Relaxed structures from a DFT study of the 180° domain wall on (10-10) in wurtzite Al0.500Mg0.250Si0.250N

They can include metastable forms and reference structures, such as a clean host or a free molecule. Learned potentials proposed many of the starting structures, and made any amorphous part.

The alloy with the wall at one place (54 Al, 27 Mg, 108 N and 27 Si atoms), relaxed in r2SCAN+rVV10:
216
Lattice="9.9883 0 0.0105 0 9.3529 -0.0037 0.025 1.5507 24.2508" pbc="T T T"
N 2.546 5.18 0.8
N 7.688 2.198 0.878
N 7.635 5.311 0.894
Mg 4.736 5.401 0.926
Al 4.718 8.459 0.929
Al 9.677 8.494 0.944
Si 4.642 2.242 1.001
Al 9.721 2.24 0.951
Mg 9.838 5.383 0.952
N 2.918 8.58 1.022
N 7.697 8.672 1.024
N 2.865 2.324 1.108
N 0.342 0.702 1.622
Al 2.173 0.618 1.826
N 5.319 0.818 1.794
Si 7.103 0.755 1.791
Si 2.171 3.813 1.791
Al 7.138 3.804 1.78
Al 7.191 6.929 1.821
N 5.382 7.025 1.782
N 5.252 3.603 1.95
N 0.441 3.651 1.888
Mg 2.159 6.973 1.855
N 0.14 7.071 1.894
N 2.893 3.947 3.44
N 7.58 0.857 3.519
Al 4.629 0.625 3.643
Mg 9.704 0.677 3.55
N 7.707 3.723 3.589
Si 4.641 3.822 3.604
Al 9.697 3.753 3.65
N 7.759 6.903 3.645
Al 9.684 6.908 3.639
Mg 4.67 6.988 3.619
N 2.737 0.523 3.663
N 2.651 7.017 3.844
N 0.274 5.322 4.362
Mg 2.145 2.27 4.52
Si 7.142 2.306 4.465
N 5.257 5.166 4.46
Al 7.15 5.344 4.487
Al 2.118 5.416 4.531
Al 7.169 8.477 4.486
N 5.387 8.629 4.518
N 0.168 2.272 4.551
N 5.238 2.307 4.56
Si 2.133 8.463 4.57
N 0.319 8.449 4.662
N 7.666 2.41 6.171
N 7.92 8.373 6.234
Al 9.647 2.271 6.276
N 2.757 5.33 6.32
Al 4.638 5.34 6.263
N 7.599 5.264 6.316
Mg 9.697 5.313 6.306
Si 9.688 8.423 6.322
N 2.618 8.535 6.253
Mg 4.638 8.488 6.308
Si 4.648 2.237 6.391
N 2.932 2.259 6.408
N 5.318 3.712 7.027
N 0.34 3.647 7.146
Si 7.073 3.839 7.119
N 0.295 7.065 7.101
Al 2.18 0.708 7.192
Mg 7.212 0.668 7.195
N 5.273 6.814 7.218
Al 2.142 6.932 7.174
Al 7.139 6.876 7.162
N 0.165 0.612 7.254
N 5.168 0.843 7.332
Al 2.143 3.793 7.261
N 7.482 3.904 8.887
N 2.864 0.671 8.991
Si 9.664 0.659 9.046
Si 4.64 0.754 9.014
N 2.713 3.778 9.034
Mg 4.718 3.773 9.024
Mg 9.681 3.816 8.994
N 2.792 6.949 8.978
Al 4.659 6.91 8.966
N 7.573 6.871 9.004
Mg 9.656 6.928 8.984
N 7.904 0.651 9.121
N 0.263 2.047 9.831
Si 7.062 5.428 9.834
Al 2.176 8.471 9.848
N 5.321 2.03 9.866
Al 2.137 2.247 9.871
Al 7.159 2.238 9.893
Al 2.117 5.343 9.865
N 0.341 5.398 9.869
Al 7.162 8.461 9.899
N 0.311 8.64 9.877
N 5.336 5.485 9.951
N 5.185 8.595 9.965
Al 9.693 2.272 11.647
N 7.81 2.402 11.616
N 7.571 5.473 11.588
N 2.654 2.114 11.678
Al 4.672 5.347 11.685
N 2.829 5.363 11.659
Mg 9.699 5.371 11.699
N 7.78 8.293 11.665
N 2.84 8.546 11.717
Si 4.636 8.549 11.736
Al 9.685 8.454 11.659
Mg 4.674 2.189 11.761
N 0.358 3.698 12.484
Al 2.177 3.777 12.522
Al 7.166 3.864 12.543
Al 2.168 6.856 12.531
Si 7.13 6.923 12.463
N 5.292 7.06 12.468
N 0.299 10.008 12.499
Si 2.101 10.073 12.511
Mg 7.284 10.055 12.541
N 5.295 3.88 12.566
N 0.347 7.064 12.569
N 5.158 9.814 12.753
N 2.296 10.086 14.214
N 7.257 6.859 14.289
Mg 0.345 3.783 14.437
N 2.539 3.811 14.395
Al 5.293 3.817 14.395
N 2.312 6.715 14.395
Al 0.383 6.922 14.391
Al 5.324 6.946 14.409
Al 0.382 10.039 14.42
N 7.228 4.006 14.454
N 7.173 9.93 14.533
Si 5.469 9.958 14.473
N 4.679 5.419 15.125
N 4.835 2.073 15.214
Al 2.879 2.188 15.235
Si 2.925 5.301 15.209
Si 7.903 5.391 15.211
N 9.572 5.486 15.158
Mg 7.897 2.272 15.332
Mg 2.842 8.459 15.256
Al 7.911 8.453 15.258
N 9.774 8.472 15.28
N 9.878 2.114 15.377
N 4.936 8.518 15.436
N 2.4 5.26 16.837
Mg 0.357 5.37 17.017
N 7.404 5.481 16.977
N 2.352 2.087 17.114
Al 0.378 2.189 17.1
Al 5.382 2.225 17.075
Mg 5.305 5.35 17.052
N 7.217 8.405 17.148
Al 0.36 8.522 17.087
N 2.227 8.635 17.132
Si 5.42 8.473 17.151
N 7.21 2.233 17.251
N 4.698 3.67 17.835
Al 2.879 3.793 17.901
Mg 2.855 6.897 17.946
Si 7.906 6.901 17.917
N 9.578 7.056 17.933
N 9.765 3.705 17.969
Al 7.924 3.796 17.961
N 4.773 9.929 18.034
Si 2.81 9.978 17.984
N 9.731 10.006 18.025
Al 7.893 10.07 18.005
N 4.949 7.111 18.052
N 2.303 9.953 19.643
Al 0.385 3.778 19.707
Mg 5.342 3.796 19.686
N 2.254 3.952 19.652
N 7.271 6.826 19.722
Si 5.36 6.942 19.73
N 7.385 3.913 19.786
Mg 0.368 6.946 19.77
N 2.327 6.94 19.838
Si 5.417 10.029 19.814
N 7.193 9.986 19.785
Al 0.388 10.057 19.773
N 4.785 5.561 20.499
N 9.747 2.235 20.56
Mg 2.879 2.299 20.636
Al 7.911 2.292 20.63
Al 2.893 5.417 20.583
Al 2.839 8.438 20.633
N 4.88 8.495 20.556
N 4.957 2.054 20.675
Si 7.937 5.277 20.655
N 9.652 5.272 20.684
Al 7.907 8.478 20.702
N 9.755 8.608 20.813
N 7.397 5.28 22.388
Al 0.397 5.385 22.399
Mg 5.332 5.41 22.429
N 7.248 8.407 22.442
Mg 0.387 2.224 22.482
Al 5.4 2.252 22.497
N 2.341 2.388 22.511
N 7.369 2.375 22.5
N 2.316 5.411 22.494
N 2.133 8.331 22.461
Si 0.338 8.464 22.459
Al 5.385 8.499 22.474
N 9.789 6.974 23.146
N 4.54 7.064 23.188
Si 7.956 3.828 23.285
Si 2.841 6.903 23.304
Al 7.93 6.903 23.315
N 9.688 9.818 23.345
Mg 2.887 10.067 23.326
N 5.081 10.054 23.348
Al 2.909 3.811 23.353
N 9.667 3.964 23.373
Al 7.766 10.021 23.351
N 4.843 3.766 23.535

The alloy with the wall at one place (54 Al, 27 Mg, 108 N and 27 Si atoms), relaxed in r2SCAN+rVV10:
216
Lattice="9.9883 0 0.0015 0 9.3529 0.009 0.003 1.5839 24.2637" pbc="T T T"
N 7.585 2.191 0.848
N 2.833 5.425 0.804
N 2.805 2.07 0.907
Al 4.65 2.244 0.933
Al 9.632 2.286 0.921
Mg 9.751 8.445 0.947
Al 4.629 8.495 0.937
N 7.644 8.7 0.92
Si 4.597 5.344 0.954
N 7.695 5.272 0.971
Al 9.567 5.346 0.971
N 2.666 8.509 0.984
N 0.411 0.824 1.625
Si 2.104 0.677 1.748
N 5.331 0.729 1.67
Si 7.053 0.703 1.713
N 5.069 6.794 1.728
N 0.087 3.797 1.821
Mg 2.087 3.757 1.8
Al 7.173 3.82 1.812
Al 2.103 6.901 1.819
Mg 7.164 6.953 1.815
N 5.155 3.884 1.918
N 0.289 6.767 1.907
N 2.644 0.582 3.371
Mg 9.702 0.743 3.531
N 7.497 0.844 3.494
Mg 4.643 0.656 3.582
Al 9.672 3.781 3.618
Al 4.615 6.905 3.575
N 7.653 3.732 3.677
Si 4.616 3.888 3.672
N 2.916 3.991 3.678
N 2.718 6.806 3.661
Al 9.69 6.892 3.651
N 7.824 6.88 3.759
N 5.338 8.333 4.337
Al 7.139 8.465 4.438
Mg 2.149 2.206 4.481
Si 7.121 2.266 4.472
N 0.208 2.36 4.483
N 0.429 5.313 4.546
Si 2.195 5.354 4.515
Al 7.175 5.375 4.533
N 0.218 8.421 4.488
Al 2.082 8.519 4.458
N 5.268 2.473 4.567
N 5.229 5.306 4.553
N 7.575 2.182 6.211
N 2.88 5.282 6.181
Mg 4.655 8.462 6.194
N 2.696 8.653 6.159
Si 4.646 2.307 6.309
Mg 9.671 2.284 6.311
N 7.755 5.307 6.303
Si 4.644 5.359 6.286
Al 9.68 5.387 6.328
Al 9.68 8.507 6.255
N 7.642 8.62 6.31
N 2.934 2.268 6.399
N 5.364 0.888 7.02
Si 7.084 0.713 7.096
N 5.194 3.846 7.091
N 0.069 6.95 7.092
N 0.251 0.629 7.215
Al 2.123 0.688 7.159
Al 2.198 3.782 7.234
Al 7.134 3.799 7.17
N 5.28 6.709 7.155
Al 7.211 6.927 7.156
Mg 2.106 7.034 7.155
N 0.322 3.944 7.349
N 7.665 0.608 8.898
Al 9.711 0.687 8.947
Mg 4.606 0.751 8.943
N 7.868 3.775 8.915
N 2.601 0.779 9.009
N 2.777 3.645 9.029
Si 9.677 3.856 8.979
Al 4.647 6.886 8.985
Mg 9.655 6.986 9.018
N 2.85 7.1 9.023
N 7.576 7.068 9.026
Al 4.647 3.802 9.075
N 5.384 2.334 9.738
N 0.306 2.358 9.677
Si 2.118 2.221 9.823
Mg 2.141 5.421 9.832
N 5.333 5.369 9.812
Si 7.083 8.491 9.808
Al 7.167 2.274 9.857
N 9.964 5.222 9.919
Al 7.271 5.398 9.868
Al 2.133 8.539 9.868
N 5.323 8.463 9.992
N 0.252 8.636 9.963
N 2.381 2.056 11.556
Mg 0.144 2.294 11.741
Mg 5.257 2.307 11.713
N 7.472 2.275 11.691
Al 0.307 5.405 11.739
Al 5.307 5.38 11.694
N 7.173 8.467 11.708
N 7.26 5.528 11.796
N 2.118 5.566 11.771
Al 0.332 8.529 11.764
Si 5.333 8.463 11.756
N 2.297 8.578 11.831
N 4.753 3.957 12.536
N 4.789 7.044 12.543
N 9.547 6.996 12.468
Mg 2.784 3.88 12.568
Al 2.831 6.936 12.627
Si 7.863 6.958 12.568
Si 2.8 10.062 12.557
Al 7.874 10.093 12.585
Al 7.872 3.864 12.654
N 9.732 3.99 12.735
N 4.711 9.838 12.737
N 9.662 9.925 12.691
N 2.234 10.208 14.198
N 7.294 7.064 14.332
N 7.327 3.847 14.425
Mg 5.298 3.857 14.383
N 2.336 6.844 14.415
Al 5.288 6.928 14.397
Mg 0.323 6.955 14.373
N 7.144 9.98 14.398
Al 0.317 10.105 14.38
Al 0.356 3.869 14.469
Si 5.341 9.995 14.458
N 2.264 3.92 14.608
N 4.774 2.044 15.243
N 9.709 2.267 15.174
Al 2.852 2.29 15.294
Al 7.88 2.319 15.284
Si 2.843 5.43 15.262
N 4.565 5.52 15.285
Mg 2.824 8.553 15.295
Si 7.835 8.556 15.278
Al 7.898 5.333 15.353
N 4.924 8.527 15.359
N 9.554 8.599 15.367
N 9.772 5.385 15.482
N 7.28 5.329 17.04
N 2.228 5.416 17.032
N 7.158 8.668 16.983
N 2.385 2.227 17.084
Al 5.332 2.219 17.066
N 7.286 2.198 17.117
Mg 0.351 2.258 17.078
Si 0.367 5.374 17.108
Mg 5.324 5.377 17.102
Al 0.324 8.506 17.119
Si 5.351 8.546 17.101
N 2.175 8.539 17.187
N 4.781 9.96 17.824
Al 7.896 3.872 17.938
N 9.76 4.004 17.901
N 9.541 9.938 17.929
N 4.748 3.699 18.014
Al 2.878 3.772 17.98
Mg 7.846 6.939 17.99
Al 2.789 7.005 17.983
Al 2.877 10.057 17.998
Si 7.872 10.122 17.969
N 9.929 6.857 18.055
N 4.78 7.135 18.087
N 7.352 10.165 19.68
Al 5.338 3.795 19.757
N 7.264 3.791 19.779
Mg 0.377 3.863 19.779
N 2.408 3.874 19.786
Si 0.365 6.924 19.795
N 2.161 6.915 19.8
Si 5.367 7.029 19.823
Mg 0.357 10.084 19.784
N 2.433 10.087 19.812
Mg 5.26 10.058 19.803
N 7.105 6.973 19.891
Si 7.886 2.318 20.596
N 9.533 2.321 20.632
Al 7.835 5.399 20.646
N 4.679 8.31 20.634
N 9.783 8.315 20.623
Al 2.927 2.311 20.681
Al 2.857 5.394 20.668
N 4.818 5.498 20.718
N 9.714 5.574 20.695
Al 2.855 8.5 20.655
Al 7.884 8.558 20.678
N 4.793 2.394 20.765
N 2.314 2.329 22.437
N 7.287 2.399 22.401
N 7.105 5.238 22.436
N 7.29 8.696 22.371
Mg 0.305 2.311 22.456
Al 5.34 2.299 22.49
Si 5.363 5.369 22.461
Al 0.325 5.489 22.488
N 2.288 5.467 22.518
N 2.345 8.409 22.508
Al 0.34 8.464 22.473
Mg 5.339 8.564 22.507
N 9.773 9.968 23.248
Al 2.855 3.811 23.314
Si 7.824 3.855 23.283
N 4.793 3.972 23.292
N 9.534 4.024 23.316
Si 2.838 6.945 23.32
Mg 7.828 7.023 23.28
Al 2.789 10.13 23.33
Al 7.938 10.104 23.31
N 4.711 6.737 23.416
N 9.911 6.965 23.411
N 4.672 10.208 23.386

The alloy with the wall at one place (54 Al, 27 Mg, 108 N and 27 Si atoms), relaxed in r2SCAN+rVV10:
216
Lattice="9.9883 0 0 0 9.3529 0 0.0066 1.6073 24.2622" pbc="T T T"
N 7.587 2.198 0.846
N 2.834 5.432 0.805
N 2.805 2.077 0.907
Al 4.651 2.251 0.932
Al 9.633 2.292 0.925
Al 4.634 8.503 0.938
Mg 9.753 8.455 0.95
N 7.647 8.709 0.921
N 7.699 5.281 0.975
Si 4.599 5.351 0.951
Al 9.571 5.351 0.977
N 2.669 8.52 0.99
N 0.412 0.832 1.638
N 5.334 0.738 1.669
Si 7.056 0.713 1.714
N 5.075 6.801 1.723
Si 2.106 0.688 1.753
N 0.091 3.801 1.833
Mg 2.091 3.763 1.802
Al 7.172 3.827 1.809
Al 2.106 6.909 1.817
Mg 7.171 6.963 1.819
N 5.153 3.893 1.915
N 0.291 6.776 1.914
N 2.647 0.605 3.378
Mg 9.711 0.753 3.545
N 7.503 0.856 3.492
Mg 4.648 0.673 3.584
Al 9.669 3.785 3.629
Al 4.623 6.915 3.568
N 7.652 3.741 3.666
Si 4.62 3.901 3.671
N 2.916 3.992 3.685
N 2.726 6.813 3.653
Al 9.7 6.905 3.66
N 7.834 6.897 3.768
N 5.341 8.347 4.323
Al 7.136 8.482 4.435
Mg 2.134 2.219 4.5
Si 7.131 2.279 4.471
N 0.189 2.371 4.524
N 5.226 5.322 4.545
Si 2.207 5.362 4.508
Al 7.165 5.386 4.523
N 0.25 8.427 4.508
Al 2.11 8.528 4.452
N 5.268 2.489 4.56
N 0.443 5.329 4.556
N 2.743 8.637 6.149
N 7.579 2.197 6.215
N 2.884 5.305 6.178
Mg 4.71 8.439 6.204
Al 9.659 8.575 6.248
Si 4.639 2.33 6.298
N 7.768 5.258 6.261
Al 9.654 5.346 6.308
Si 4.663 5.399 6.298
N 7.665 8.686 6.283
N 2.936 2.28 6.436
Mg 9.671 2.278 6.372
N 5.346 0.917 6.978
Si 7.067 0.734 7.091
Al 7.123 3.808 7.133
N 5.173 3.861 7.054
N 5.357 6.715 7.14
Mg 2.082 7.035 7.094
N 9.725 6.965 7.111
N 0.33 0.617 7.227
Al 2.198 0.67 7.156
Al 2.208 3.805 7.217
Al 7.615 6.945 7.156
N 0.337 3.969 7.33
N 7.309 0.639 8.895
Al 0.361 0.729 9.028
Mg 5.151 0.716 8.987
N 7.187 3.804 8.989
Al 5.347 6.93 9.002
N 2.241 7.093 9.023
N 2.333 0.76 9.116
N 2.151 3.64 9.14
Si 0.37 3.811 9.066
Al 5.29 3.869 9.056
Mg 0.248 6.949 9.059
N 7.331 7.068 9.081
N 9.72 2.338 9.701
Al 7.865 2.276 9.842
N 4.558 2.387 9.781
Si 7.854 8.559 9.819
Si 2.869 2.231 9.922
N 9.677 5.159 9.919
N 4.899 5.426 9.885
Al 7.815 5.36 9.906
Mg 2.835 5.453 9.925
Al 2.827 8.474 9.947
N 9.553 8.684 10.004
N 4.748 8.43 10.09
N 2.419 2.053 11.616
N 7.375 2.252 11.641
N 7.136 8.463 11.632
Mg 0.287 2.283 11.72
Mg 5.288 2.306 11.683
Al 0.326 5.378 11.706
Al 5.325 5.385 11.689
Si 5.295 8.437 11.718
Al 0.299 8.53 11.722
N 2.121 5.535 11.757
N 7.264 5.516 11.755
N 2.237 8.572 11.811
N 9.538 6.981 12.431
N 4.806 3.951 12.546
Si 7.841 6.954 12.542
Al 7.854 3.834 12.634
Mg 2.832 3.878 12.61
Al 2.811 6.915 12.642
N 4.787 7.032 12.578
Si 2.807 10.039 12.594
Al 7.85 10.09 12.559
N 9.728 3.961 12.704
N 4.696 9.817 12.745
N 9.653 9.936 12.67
N 2.219 10.178 14.218
N 7.295 7.054 14.316
Mg 5.308 3.844 14.398
N 7.338 3.831 14.415
N 2.314 6.825 14.42
Mg 0.302 6.943 14.354
Al 5.284 6.914 14.402
N 7.137 9.97 14.383
Al 0.302 10.091 14.372
Al 0.346 3.854 14.453
Si 5.33 9.98 14.452
N 2.257 3.904 14.616
N 4.767 2.029 15.246
N 9.706 2.255 15.169
Al 2.845 2.272 15.302
Al 7.879 2.304 15.279
Al 7.899 5.321 15.342
Si 2.835 5.416 15.271
N 4.555 5.508 15.293
Mg 2.818 8.529 15.306
Si 7.827 8.547 15.266
N 4.92 8.513 15.364
N 9.546 8.588 15.356
N 9.77 5.372 15.471
N 7.276 5.321 17.029
N 2.221 5.407 17.035
N 7.154 8.66 16.977
N 2.381 2.218 17.091
Al 5.326 2.207 17.067
N 7.282 2.19 17.112
Mg 0.347 2.25 17.074
Si 0.361 5.366 17.102
Mg 5.32 5.37 17.105
Al 0.318 8.496 17.113
Si 5.348 8.538 17.101
N 2.169 8.53 17.193
N 4.777 9.951 17.828
Al 7.891 3.865 17.932
N 9.754 3.996 17.896
N 9.537 9.929 17.923
N 4.746 3.69 18.016
Al 2.875 3.764 17.984
Mg 7.841 6.931 17.984
Al 2.785 6.996 17.987
Al 2.874 10.048 18.002
Si 7.868 10.114 17.965
N 9.923 6.849 18.051
N 4.777 7.127 18.09
N 7.351 10.161 19.678
Al 5.337 3.79 19.758
N 7.263 3.788 19.776
Mg 0.373 3.86 19.777
N 2.405 3.871 19.788
Si 0.362 6.92 19.793
N 2.158 6.911 19.802
Si 5.365 7.025 19.823
Mg 0.355 10.08 19.781
N 2.43 10.083 19.816
Mg 5.258 10.054 19.804
N 7.103 6.97 19.888
Si 7.885 2.315 20.594
N 9.532 2.317 20.629
Al 7.833 5.396 20.645
N 4.678 8.307 20.636
N 9.782 8.311 20.622
Al 2.926 2.307 20.683
Al 2.856 5.391 20.669
N 4.818 5.495 20.719
N 9.713 5.571 20.695
Al 2.854 8.497 20.657
Al 7.883 8.555 20.676
N 4.792 2.39 20.767
N 2.314 2.33 22.44
N 7.288 2.401 22.401
N 7.106 5.239 22.436
N 7.292 8.697 22.371
Mg 0.305 2.312 22.455
Al 5.341 2.3 22.491
Si 5.364 5.37 22.461
Al 0.326 5.49 22.489
N 2.288 5.468 22.519
N 2.344 8.412 22.511
Al 0.34 8.465 22.475
Mg 5.341 8.566 22.508
N 9.776 9.969 23.25
Al 2.855 3.813 23.314
Si 7.827 3.857 23.283
N 4.793 3.974 23.292
N 9.537 4.025 23.318
Si 2.838 6.947 23.32
Mg 7.831 7.025 23.282
Al 2.79 10.133 23.333
Al 7.94 10.106 23.311
N 4.711 6.739 23.415
N 9.915 6.966 23.415
N 4.673 10.21 23.387

The alloy with the wall at one place (54 Al, 27 Mg, 108 N and 27 Si atoms), relaxed in r2SCAN+rVV10:
216
Lattice="9.9883 0 0 0 9.3529 0 0.0066 1.6073 24.2622" pbc="T T T"
N 2.84 5.428 0.807
N 2.811 2.074 0.908
Al 4.657 2.247 0.938
N 7.592 2.194 0.852
Al 9.639 2.29 0.923
Al 4.635 8.498 0.942
N 7.651 8.704 0.924
Si 4.604 5.347 0.959
N 7.7 5.276 0.974
Al 9.573 5.349 0.972
Mg 9.757 8.449 0.951
N 2.673 8.513 0.987
N 0.417 0.828 1.626
N 5.337 0.733 1.674
Si 7.059 0.708 1.718
N 5.074 6.798 1.734
Si 2.11 0.681 1.75
N 0.091 3.801 1.823
Mg 2.091 3.76 1.802
Al 7.178 3.824 1.817
Al 2.108 6.905 1.821
Mg 7.17 6.956 1.819
N 5.16 3.887 1.923
N 0.294 6.77 1.909
N 2.647 0.589 3.372
Mg 9.702 0.749 3.529
N 7.497 0.85 3.501
Mg 4.646 0.661 3.586
Al 9.673 3.787 3.617
Al 4.615 6.91 3.579
N 7.653 3.737 3.683
Si 4.617 3.893 3.677
N 2.917 3.997 3.679
N 2.718 6.811 3.663
Al 9.69 6.896 3.651
N 7.824 6.885 3.764
N 5.338 8.338 4.342
Al 7.138 8.471 4.444
Mg 2.149 2.212 4.481
Si 7.121 2.272 4.481
N 0.208 2.366 4.481
N 0.427 5.318 4.546
Si 2.194 5.359 4.515
Al 7.173 5.381 4.539
N 0.217 8.428 4.485
Al 2.081 8.526 4.458
N 5.267 2.48 4.573
N 5.228 5.311 4.559
N 7.571 2.19 6.223
N 2.875 5.289 6.181
Mg 4.65 8.47 6.197
Al 9.673 8.515 6.249
N 2.693 8.662 6.158
Si 4.641 2.313 6.312
Mg 9.663 2.293 6.304
N 7.748 5.315 6.309
Si 4.638 5.368 6.29
Al 9.671 5.392 6.323
N 7.637 8.627 6.315
N 2.93 2.281 6.399
N 5.359 0.896 7.028
Si 7.08 0.717 7.113
N 5.193 3.853 7.097
N 0.064 6.955 7.081
N 0.245 0.64 7.203
Al 2.118 0.699 7.155
Al 2.185 3.796 7.236
Al 7.139 3.809 7.185
N 5.27 6.717 7.163
Al 7.201 6.935 7.167
Mg 2.101 7.04 7.154
N 0.303 3.948 7.35
N 7.642 0.614 8.91
Mg 4.611 0.748 8.947
Al 9.707 0.704 8.93
N 2.591 0.798 9.002
N 2.761 3.664 9.023
Al 4.636 3.811 9.048
N 7.851 3.799 8.95
Si 9.676 3.865 8.985
Al 4.638 6.899 8.994
Mg 9.659 6.974 8.999
N 2.837 7.111 9.018
N 7.548 7.069 9.032
N 0.293 2.361 9.691
Si 2.096 2.244 9.816
N 5.342 2.347 9.779
N 5.295 5.377 9.84
Al 7.122 2.281 9.892
N 0.052 5.22 9.922
Mg 2.123 5.435 9.904
Al 7.174 5.414 9.89
Si 7.087 8.49 9.865
N 0.279 8.646 9.934
Al 2.138 8.552 9.861
N 5.33 8.476 10.091
N 2.548 2.09 11.52
Al 4.674 5.376 11.647
N 7.713 8.467 11.613
Al 9.696 8.491 11.634
N 7.67 2.241 11.669
Mg 4.657 2.28 11.656
Mg 9.726 2.344 11.726
Al 9.663 5.397 11.727
N 2.9 5.543 11.709
N 7.692 5.553 11.754
Si 4.662 8.518 11.753
N 2.885 8.607 11.772
N 0.289 6.981 12.397
N 5.304 3.934 12.489
Si 7.151 7 12.528
N 5.355 7.069 12.519
Si 2.089 10.085 12.502
Al 7.168 10.083 12.524
Al 7.142 3.839 12.583
Mg 2.248 3.891 12.568
Al 2.159 6.908 12.566
N 0.341 9.927 12.562
N 0.186 3.993 12.702
N 5.257 9.858 12.721
N 2.292 10.202 14.233
N 7.349 3.841 14.426
Mg 5.251 3.854 14.442
N 2.328 6.829 14.417
Mg 0.276 6.943 14.396
Al 5.28 6.941 14.441
N 7.327 7.071 14.354
Al 0.365 10.094 14.415
Al 0.382 3.862 14.486
Si 5.398 9.996 14.489
N 7.225 9.995 14.459
N 2.342 3.904 14.644
N 9.736 2.257 15.162
N 4.817 2.038 15.269
Al 2.9 2.266 15.308
Al 7.918 2.323 15.271
Al 7.918 5.319 15.339
Si 2.859 5.435 15.265
N 4.578 5.533 15.3
Mg 2.843 8.538 15.273
Si 7.867 8.562 15.289
N 4.941 8.534 15.369
N 9.58 8.605 15.356
N 9.787 5.365 15.496
N 7.304 5.328 17.035
N 2.247 5.417 17.04
N 7.181 8.663 16.991
N 2.408 2.22 17.094
Al 5.371 2.217 17.086
N 7.32 2.2 17.122
Mg 0.375 2.254 17.078
Si 0.389 5.369 17.118
Mg 5.351 5.378 17.115
Al 0.357 8.502 17.121
Si 5.374 8.545 17.117
N 2.207 8.536 17.181
N 4.808 9.96 17.838
Al 7.919 3.872 17.939
N 9.783 3.998 17.907
N 9.567 9.932 17.927
N 4.771 3.699 18.02
Al 2.899 3.769 17.982
Mg 7.867 6.933 17.994
Al 2.808 7.003 17.988
Al 2.901 10.052 18.003
Si 7.898 10.122 17.973
N 9.949 6.858 18.055
N 4.801 7.133 18.095
N 7.375 10.165 19.684
Al 5.356 3.795 19.765
N 7.283 3.792 19.783
Mg 0.397 3.861 19.787
N 2.428 3.874 19.789
Si 0.382 6.924 19.799
N 2.178 6.915 19.804
Si 5.385 7.028 19.831
Mg 0.376 10.084 19.788
N 2.451 10.084 19.817
Mg 5.283 10.056 19.816
N 7.122 6.972 19.895
Si 7.904 2.318 20.6
N 9.55 2.32 20.635
N 4.695 8.309 20.641
N 9.8 8.315 20.625
Al 2.944 2.309 20.684
Al 2.872 5.394 20.672
Al 7.851 5.398 20.651
N 4.834 5.498 20.724
N 9.731 5.574 20.696
Al 2.872 8.499 20.661
Al 7.901 8.558 20.682
N 4.809 2.393 20.77
N 2.327 2.329 22.439
N 7.3 2.4 22.404
N 7.117 5.239 22.44
N 7.302 8.698 22.374
Mg 0.317 2.312 22.463
Al 5.353 2.3 22.496
Si 5.375 5.37 22.467
Al 0.337 5.49 22.491
N 2.3 5.468 22.521
N 2.356 8.411 22.512
Al 0.352 8.465 22.478
Mg 5.352 8.564 22.515
Al 2.866 3.812 23.316
Si 7.835 3.857 23.288
N 4.804 3.973 23.297
N 9.545 4.026 23.317
Si 2.849 6.946 23.323
Mg 7.837 7.025 23.283
N 9.784 9.968 23.251
Al 2.8 10.131 23.334
Al 7.948 10.106 23.315
N 4.721 6.738 23.421
N 9.92 6.966 23.413
N 4.683 10.21 23.391
